Relaxed surfaces of Pt3Zn (Pm-3m)

Miller indices refer to the conventional cell with roughly a = 3.9 Å. A slab's termination, or an adsorbate's site, needn't be the most stable one. Unless it was free, the lattice is the bulk crystal's, which may come from another functional.

A (111) slab (12 Pt and 4 Zn atoms), relaxed in RPBE:
16
Lattice="5.5929 0 0 2.7964 4.8436 0 0 0 21.0698" pbc="T T F"
Zn 5.593 3.229 7.053
Pt 1.407 0.812 7.164
Pt 4.186 0.812 7.164
Pt 2.796 3.219 7.164
Zn 2.796 1.615 9.392
Pt 5.593 1.623 9.416
Pt 4.202 4.032 9.416
Pt 6.984 4.032 9.416
Zn 0 0 11.678
Pt 4.202 2.426 11.653
Pt 6.984 2.426 11.653
Pt 5.593 4.835 11.653
Pt 1.389 0.802 13.906
Pt 4.203 0.802 13.906
Pt 2.796 3.239 13.906
Zn 5.593 3.229 14.016

A (111) slab with H added as an adsorbate (1 H, 36 Pt and 12 Zn atoms), relaxed in RPBE with the first 24 atoms held:
49
Lattice="8.3893 4.8436 0 0 9.6871 0 0 0 21.0698" pbc="T T F"
Zn 0 3.229 5.803
Zn 5.593 3.229 5.803
Zn 2.796 8.073 5.803
Pt 1.407 0.812 5.914
Pt 2.796 3.219 5.914
Pt 1.389 5.656 5.914
Pt 4.203 5.656 5.914
Pt 6.982 5.656 5.914
Pt 0 8.062 5.914
Pt 5.593 8.062 5.914
Pt 4.186 10.499 5.914
Pt 7 10.499 5.914
Zn 2.796 1.615 8.142
Zn 0 6.458 8.142
Zn 5.593 6.458 8.142
Pt 0 1.623 8.166
Pt 1.391 4.032 8.166
Pt 4.202 4.032 8.166
Pt 6.984 4.032 8.166
Pt 2.796 6.466 8.166
Pt 1.405 8.876 8.166
Pt 4.188 8.876 8.166
Pt 6.998 8.876 8.166
Pt 5.593 11.31 8.166
Pt 1.392 2.418 10.405
Pt 4.205 2.428 10.395
Pt 0 4.831 10.395
Zn 2.796 4.844 10.413
Pt 5.599 4.84 10.405
Pt 1.398 7.272 10.405
Pt 4.184 7.271 10.395
Pt 6.997 7.262 10.405
Pt 2.79 9.684 10.405
Zn 5.593 9.687 10.413
Pt 6.991 12.116 10.405
Zn 0 0 10.474
Pt 2.809 3.245 12.637
Pt 1.406 5.632 12.637
Pt 4.174 5.654 12.637
Pt 5.58 8.089 12.637
Pt 4.215 10.497 12.637
Pt 6.983 10.475 12.637
Pt 1.415 0.817 12.721
Pt 6.974 5.661 12.721
Pt 0 8.053 12.721
Zn 0 3.22 12.752
Zn 5.601 3.234 12.752
Zn 2.789 8.077 12.752
H 0 0 13.634

A (111) slab with H added as an adsorbate (1 H, 36 Pt and 12 Zn atoms), relaxed in RPBE with the first 24 atoms held:
49
Lattice="8.3893 4.8436 0 0 9.6871 0 0 0 21.0698" pbc="T T F"
Zn 0 3.229 5.803
Zn 5.593 3.229 5.803
Zn 2.796 8.073 5.803
Pt 1.407 0.812 5.914
Pt 2.796 3.219 5.914
Pt 1.389 5.656 5.914
Pt 4.203 5.656 5.914
Pt 6.982 5.656 5.914
Pt 0 8.062 5.914
Pt 5.593 8.062 5.914
Pt 4.186 10.499 5.914
Pt 7 10.499 5.914
Zn 2.796 1.615 8.142
Zn 0 6.458 8.142
Zn 5.593 6.458 8.142
Pt 0 1.623 8.166
Pt 1.391 4.032 8.166
Pt 4.202 4.032 8.166
Pt 6.984 4.032 8.166
Pt 2.796 6.466 8.166
Pt 1.405 8.876 8.166
Pt 4.188 8.876 8.166
Pt 6.998 8.876 8.166
Pt 5.593 11.31 8.166
Zn 0 0.002 10.418
Pt 1.393 2.433 10.396
Pt 0 4.845 10.417
Zn 2.798 4.843 10.418
Pt 5.6 4.833 10.396
Pt 1.397 7.265 10.417
Pt 4.182 7.264 10.396
Pt 6.997 7.277 10.396
Pt 2.789 9.676 10.396
Zn 5.591 9.686 10.418
Pt 4.208 12.108 10.396
Pt 6.992 12.108 10.417
Pt 1.387 0.82 12.643
Pt 2.813 3.232 12.643
Pt 4.2 5.635 12.643
Pt 7.002 5.664 12.643
Pt 5.576 8.076 12.643
Pt 4.189 10.478 12.643
Pt 1.462 5.614 12.705
Pt 0 8.147 12.705
Pt 6.927 10.457 12.705
Zn 0 3.227 12.755
Zn 5.591 3.23 12.755
Zn 2.799 8.074 12.755
H 0 6.458 13.438

A (111) slab with H added as an adsorbate (1 H, 36 Pt and 12 Zn atoms), relaxed in RPBE with the first 24 atoms held:
49
Lattice="8.3893 4.8436 0 0 9.6871 0 0 0 21.0698" pbc="T T F"
Zn 0 3.229 5.803
Zn 5.593 3.229 5.803
Zn 2.796 8.073 5.803
Pt 1.407 0.812 5.914
Pt 2.796 3.219 5.914
Pt 1.389 5.656 5.914
Pt 4.203 5.656 5.914
Pt 6.982 5.656 5.914
Pt 0 8.062 5.914
Pt 5.593 8.062 5.914
Pt 4.186 10.499 5.914
Pt 7 10.499 5.914
Zn 2.796 1.615 8.142
Zn 0 6.458 8.142
Zn 5.593 6.458 8.142
Pt 0 1.623 8.166
Pt 1.391 4.032 8.166
Pt 4.202 4.032 8.166
Pt 6.984 4.032 8.166
Pt 2.796 6.466 8.166
Pt 1.405 8.876 8.166
Pt 4.188 8.876 8.166
Pt 6.998 8.876 8.166
Pt 5.593 11.31 8.166
Pt 1.375 2.393 10.416
Pt 4.186 2.417 10.401
Pt 0 4.819 10.398
Zn 2.782 4.833 10.415
Pt 5.583 4.831 10.4
Zn 8.387 4.842 10.444
Pt 1.389 7.267 10.402
Pt 4.174 7.278 10.398
Pt 6.988 7.256 10.402
Pt 2.759 9.681 10.416
Zn 5.577 9.68 10.415
Pt 6.975 12.107 10.4
Pt 2.786 3.238 12.646
Pt 1.386 5.628 12.646
Pt 4.152 5.645 12.635
Pt 5.567 8.073 12.646
Pt 4.197 10.481 12.646
Pt 6.965 10.461 12.635
Pt 6.961 5.62 12.664
Pt 8.348 12.906 12.664
Pt 1.354 0.782 12.776
Zn 5.576 3.219 12.762
Zn 8.372 8.046 12.75
Zn 2.765 8.071 12.75
H 1.015 0.586 14.305

A (111) slab with CO added as an adsorbate (1 C, 1 O, 36 Pt and 12 Zn atoms), relaxed in RPBE with the first 24 atoms held:
50
Lattice="8.3893 4.8436 0 0 9.6871 0 0 0 21.0698" pbc="T T F"
Zn 0 3.229 5.803
Zn 5.593 3.229 5.803
Zn 2.796 8.073 5.803
Pt 1.407 0.812 5.914
Pt 2.796 3.219 5.914
Pt 1.389 5.656 5.914
Pt 4.203 5.656 5.914
Pt 6.982 5.656 5.914
Pt 0 8.062 5.914
Pt 5.593 8.062 5.914
Pt 4.186 10.499 5.914
Pt 7 10.499 5.914
Zn 2.796 1.615 8.142
Zn 0 6.458 8.142
Zn 5.593 6.458 8.142
Pt 0 1.623 8.166
Pt 1.391 4.032 8.166
Pt 4.202 4.032 8.166
Pt 6.984 4.032 8.166
Pt 2.796 6.466 8.166
Pt 1.405 8.876 8.166
Pt 4.188 8.876 8.166
Pt 6.998 8.876 8.166
Pt 5.593 11.31 8.166
Pt 1.389 2.41 10.412
Pt 4.202 2.426 10.395
Pt 0 4.834 10.395
Zn 2.796 4.843 10.411
Pt 5.607 4.841 10.411
Pt 1.393 7.278 10.411
Pt 4.187 7.269 10.395
Pt 7 7.253 10.412
Pt 2.782 9.684 10.411
Zn 5.593 9.687 10.411
Pt 6.996 12.122 10.411
Zn 0 0 10.489
Pt 2.798 3.242 12.638
Pt 1.411 5.639 12.638
Pt 4.18 5.643 12.637
Pt 5.591 8.086 12.638
Pt 4.209 10.486 12.637
Pt 6.978 10.483 12.638
Zn 0 3.25 12.73
Zn 2.816 8.06 12.73
Zn 5.573 12.904 12.73
Pt 6.983 5.652 12.784
Pt 0 8.061 12.784
Pt 1.405 10.495 12.784
C 0 9.683 14.155
O -0.001 9.679 15.35

A (111) slab with CO added as an adsorbate (1 C, 1 O, 36 Pt and 12 Zn atoms), relaxed in RPBE with the first 24 atoms held:
50
Lattice="8.3893 4.8436 0 0 9.6871 0 0 0 21.0698" pbc="T T F"
Zn 0 3.229 5.803
Zn 5.593 3.229 5.803
Zn 2.796 8.073 5.803
Pt 1.407 0.812 5.914
Pt 2.796 3.219 5.914
Pt 1.389 5.656 5.914
Pt 4.203 5.656 5.914
Pt 6.982 5.656 5.914
Pt 0 8.062 5.914
Pt 5.593 8.062 5.914
Pt 4.186 10.499 5.914
Pt 7 10.499 5.914
Zn 2.796 1.615 8.142
Zn 0 6.458 8.142
Zn 5.593 6.458 8.142
Pt 0 1.623 8.166
Pt 1.391 4.032 8.166
Pt 4.202 4.032 8.166
Pt 6.984 4.032 8.166
Pt 2.796 6.466 8.166
Pt 1.405 8.876 8.166
Pt 4.188 8.876 8.166
Pt 6.998 8.876 8.166
Pt 5.593 11.31 8.166
Pt 1.403 2.417 10.391
Pt 4.209 2.439 10.391
Zn 2.811 4.839 10.408
Zn 8.387 4.843 10.447
Pt 1.416 7.259 10.394
Pt 4.21 7.255 10.391
Pt 2.809 9.672 10.394
Zn 5.603 9.674 10.408
Pt 8.379 9.663 10.391
Pt 6.997 12.105 10.391
Pt 5.65 4.837 10.463
Pt 7.024 7.215 10.463
Pt 2.783 3.254 12.64
Pt 1.371 5.633 12.639
Pt 4.113 5.671 12.642
Pt 0.024 8.072 12.64
Pt 5.533 8.131 12.642
Pt 1.409 10.471 12.64
Pt 4.195 10.523 12.638
Pt 6.961 10.492 12.64
Zn 0.003 3.249 12.709
Zn 5.575 12.902 12.709
Zn 2.776 8.082 12.775
Pt 6.949 5.675 12.906
C 7.182 5.534 14.755
O 7.277 5.484 15.907
